Relaxed structures: F-43m ThNiSn(110) on I-42d CuInS2(110)

3 cells of ThNiSn(110) on 2 of CuInS2(110), with [1-1-2] along [1-10]; the film is strained by −2.0% and −3.0% in the plane and +2.2% along its normal. The learned potential PET-MAD placed the film on the substrate, for up to three pairs of terminations. DFT then relaxed up to 6 Å on each side of the interface, with the rest of the substrate held and the rest of the film rigid, and the same atoms of each slab alone.

The interface (24 Cu, 24 In, 30 Ni, 48 S, 30 Sn and 30 Th atoms), relaxed in r2SCAN+rVV10:
186
Lattice="4.4591 6.3681 0 -9.0945 6.3681 0 0 0 60.48" pbc="T T F"
S 1.046 3.769 7.618
S -1.272 10.137 7.618
S -1.075 0.843 7.742
S -3.393 7.211 7.742
Cu -0.854 2.984 8.418
In -5.427 5.997 8.351
In 1.35 5.997 8.351
Cu -3.172 9.352 8.418
Cu -4.719 3.312 9.6
Cu 2.058 3.312 9.6
S -2.435 3.916 9.687
S -4.753 10.284 9.687
In -9.027 6.399 9.767
In -2.251 6.399 9.767
S -6.765 7.344 9.907
S 0.012 7.344 9.907
S -5.639 4.064 11.593
S 1.138 4.064 11.593
In -1.183 3.179 11.702
Cu -5.688 6.367 11.702
Cu 1.089 6.367 11.702
In -3.501 9.547 11.702
S -3.504 7.072 11.827
S 3.273 7.072 11.827
S -6.908 7.072 13.539
S -0.131 7.072 13.539
Cu 0 0 13.652
In -4.547 3.184 13.652
In 2.229 3.184 13.652
Cu -2.318 6.368 13.652
S -2.231 4.072 13.765
S -4.549 10.441 13.765
S -1.072 0.888 15.482
S -3.39 7.256 15.482
Cu -1.159 3.184 15.595
In -5.706 6.368 15.595
In 1.071 6.368 15.595
Cu -3.477 9.552 15.595
S 1.028 3.888 15.708
S -1.29 10.256 15.708
S -2.36 3.888 17.426
S -4.678 10.256 17.426
In 0 0 17.539
Cu -4.547 3.184 17.539
Cu 2.23 3.184 17.539
In -2.318 6.368 17.539
S -6.778 7.256 17.652
S -0.001 7.257 17.652
S -5.619 4.072 19.369
S 1.157 4.073 19.369
In -1.159 3.184 19.482
Cu -5.706 6.368 19.482
Cu 1.071 6.368 19.482
In -3.477 9.552 19.482
S -3.519 7.072 19.595
S 3.257 7.072 19.595
S -6.908 7.072 21.313
S -0.131 7.072 21.313
Cu 0 0 21.426
In -4.547 3.184 21.426
In 2.23 3.184 21.426
Cu -2.318 6.368 21.426
S -2.231 4.072 21.539
S -4.549 10.441 21.539
S -1.072 0.888 23.256
S -3.39 7.256 23.256
Cu -1.159 3.184 23.369
In -5.706 6.368 23.369
In 1.071 6.368 23.369
Cu -3.477 9.552 23.369
S 1.028 3.888 23.482
S -1.29 10.256 23.482
Cu -6.786 9.458 25.205
S -4.633 10.181 25.225
S -2.305 3.853 25.301
S -0.107 7.376 25.278
In -4.626 12.649 25.258
Cu -4.531 3.315 25.351
In -2.382 6.334 25.352
S -6.81 7.202 25.474
Cu 1.029 6.347 26.922
S 1.3 4.058 27.033
S -5.651 4.147 27.163
In -0.952 3.153 27.314
S -3.81 6.994 27.316
S 3.239 7.029 27.31
In -3.436 9.442 27.297
Cu -6.069 6.426 27.614
S -0.538 7.001 28.616
Cu -8.809 6.287 28.824
Cu -2.72 6.475 29.217
In 1.526 5.263 29.306
In -0.285 9.539 29.312
S -4.34 10.48 29.371
S -6.975 7.333 29.543
S -1.527 3.465 29.724
Th 0.717 2.699 31.328
Th -6.867 4.986 31.342
Th -0.82 6.933 31.424
Sn -3.847 5.989 31.47
Sn -2.37 1.729 31.658
Ni -4.534 3.333 31.739
Ni 1.666 5.446 31.734
Ni -6.006 7.588 31.741
Sn -5.433 10.107 31.748
Ni -0.648 2.315 33.771
Sn 0.097 4.912 33.83
Ni -2.149 6.519 33.85
Sn -7.478 7.069 33.836
Sn -1.507 9.191 33.821
Ni -3.735 10.785 33.824
Th -2.968 3.92 33.918
Th 3.103 6.022 33.941
Th -4.453 8.054 33.923
Sn -2.181 1.745 36.234
Th 0.811 2.798 36.235
Ni -4.451 3.339 36.233
Th -6.738 4.921 36.235
Ni 1.553 5.462 36.233
Sn -3.727 5.991 36.234
Th -0.734 7.044 36.235
Ni -5.996 7.585 36.233
Sn -5.272 10.236 36.234
Ni -0.676 2.278 38.598
Th -2.964 3.86 38.599
Sn 0.048 4.929 38.599
Th 3.04 5.982 38.599
Ni -2.221 6.523 38.598
Sn -7.501 7.052 38.599
Th -4.509 8.105 38.599
Sn -1.497 9.175 38.599
Ni -3.767 10.768 38.598
Sn -2.181 1.745 40.963
Th 0.811 2.798 40.964
Ni -4.451 3.339 40.962
Th -6.738 4.921 40.964
Ni 1.553 5.462 40.962
Sn -3.727 5.991 40.963
Th -0.734 7.044 40.964
Ni -5.996 7.585 40.962
Sn -5.272 10.236 40.963
Ni -0.676 2.278 43.327
Th -2.964 3.86 43.329
Sn 0.048 4.929 43.328
Th 3.04 5.982 43.329
Ni -2.221 6.523 43.327
Sn -7.501 7.052 43.328
Th -4.509 8.105 43.329
Sn -1.497 9.175 43.328
Ni -3.767 10.768 43.327
Sn -2.181 1.745 45.693
Th 0.811 2.798 45.694
Ni -4.451 3.339 45.692
Th -6.738 4.921 45.694
Ni 1.553 5.462 45.692
Sn -3.727 5.991 45.693
Th -0.734 7.044 45.694
Ni -5.996 7.585 45.692
Sn -5.272 10.236 45.693
Ni -0.676 2.278 48.057
Th -2.964 3.86 48.059
Sn 0.048 4.929 48.058
Th 3.04 5.982 48.059
Ni -2.221 6.523 48.057
Sn -7.501 7.052 48.058
Th -4.509 8.105 48.059
Sn -1.497 9.175 48.058
Ni -3.767 10.768 48.057
Sn -2.21 1.728 50.406
Th 0.785 2.794 50.444
Ni -4.432 3.343 50.424
Th -6.764 4.916 50.444
Ni 1.572 5.466 50.424
Sn -3.755 5.974 50.406
Th -0.76 7.039 50.444
Ni -5.977 7.589 50.424
Sn -5.301 10.219 50.406
Ni -0.667 2.276 52.567
Ni -2.213 6.521 52.567
Ni -3.758 10.767 52.567
Th -3.028 3.816 52.729
Th 2.977 5.938 52.729
Th -4.573 8.061 52.729
Sn -0.048 4.914 52.857
Sn -7.597 7.036 52.857
Sn -1.593 9.159 52.857

The strained slab of F-43m ThNiSn(110) alone (30 Ni, 30 Sn and 30 Th atoms), relaxed in r2SCAN+rVV10:
90
Lattice="4.4591 6.3681 0 -9.0945 6.3681 0 0 0 34.56" pbc="T T F"
Sn -3.879 5.81 6.619
Sn 2.127 7.933 6.619
Sn -5.424 10.057 6.619
Th 0.693 2.635 6.663
Th -0.852 6.881 6.663
Th -2.398 11.127 6.663
Ni 1.462 5.3 6.938
Ni -6.087 7.423 6.938
Ni -0.083 9.545 6.938
Ni -0.641 2.162 8.944
Ni -2.186 6.407 8.944
Ni -3.731 10.652 8.945
Th -3.036 3.707 9.005
Sn -0.036 4.778 9.017
Th 2.968 5.83 9.006
Sn -7.585 6.901 9.017
Th -4.582 7.952 9.005
Sn -1.581 9.024 9.017
Sn -2.223 1.606 11.369
Th 0.769 2.659 11.369
Ni -4.493 3.2 11.367
Th -6.78 4.781 11.369
Ni 1.511 5.322 11.367
Sn -3.769 5.851 11.369
Th -0.776 6.904 11.369
Ni -6.038 7.445 11.367
Sn -5.314 10.097 11.369
Ni -0.718 2.138 13.732
Th -3.006 3.72 13.734
Sn 0.006 4.79 13.733
Th 2.998 5.843 13.734
Ni -2.263 6.383 13.732
Sn -7.543 6.912 13.733
Th -4.551 7.965 13.734
Sn -1.539 9.035 13.733
Ni -3.809 10.629 13.732
Sn -2.223 1.606 16.098
Th 0.769 2.659 16.099
Ni -4.493 3.2 16.097
Th -6.78 4.781 16.099
Ni 1.511 5.322 16.097
Sn -3.769 5.851 16.098
Th -0.776 6.904 16.099
Ni -6.038 7.445 16.097
Sn -5.314 10.097 16.098
Ni -0.718 2.138 18.462
Th -3.006 3.72 18.464
Sn 0.006 4.79 18.463
Th 2.998 5.843 18.464
Ni -2.263 6.383 18.462
Sn -7.543 6.912 18.463
Th -4.551 7.965 18.464
Sn -1.539 9.035 18.463
Ni -3.809 10.629 18.462
Sn -2.223 1.606 20.828
Th 0.769 2.659 20.829
Ni -4.493 3.2 20.827
Th -6.78 4.781 20.829
Ni 1.511 5.322 20.827
Sn -3.769 5.851 20.828
Th -0.776 6.904 20.829
Ni -6.038 7.445 20.827
Sn -5.314 10.097 20.828
Ni -0.718 2.138 23.192
Th -3.006 3.72 23.194
Sn 0.006 4.79 23.193
Th 2.998 5.843 23.194
Ni -2.263 6.383 23.192
Sn -7.543 6.912 23.193
Th -4.551 7.965 23.194
Sn -1.539 9.035 23.193
Ni -3.809 10.629 23.192
Sn -2.252 1.589 25.541
Sn -3.797 5.834 25.541
Sn -5.343 10.079 25.541
Th 0.744 2.654 25.579
Ni -4.474 3.204 25.559
Th -6.806 4.777 25.579
Ni 1.53 5.327 25.559
Th -0.802 6.899 25.579
Ni -6.019 7.449 25.559
Ni -0.709 2.136 27.702
Ni -2.255 6.381 27.702
Ni -3.8 10.627 27.702
Th -3.07 3.676 27.864
Th 2.934 5.799 27.864
Th -4.615 7.921 27.864
Sn -0.09 4.774 27.992
Sn -7.639 6.897 27.992
Sn -1.635 9.019 27.992
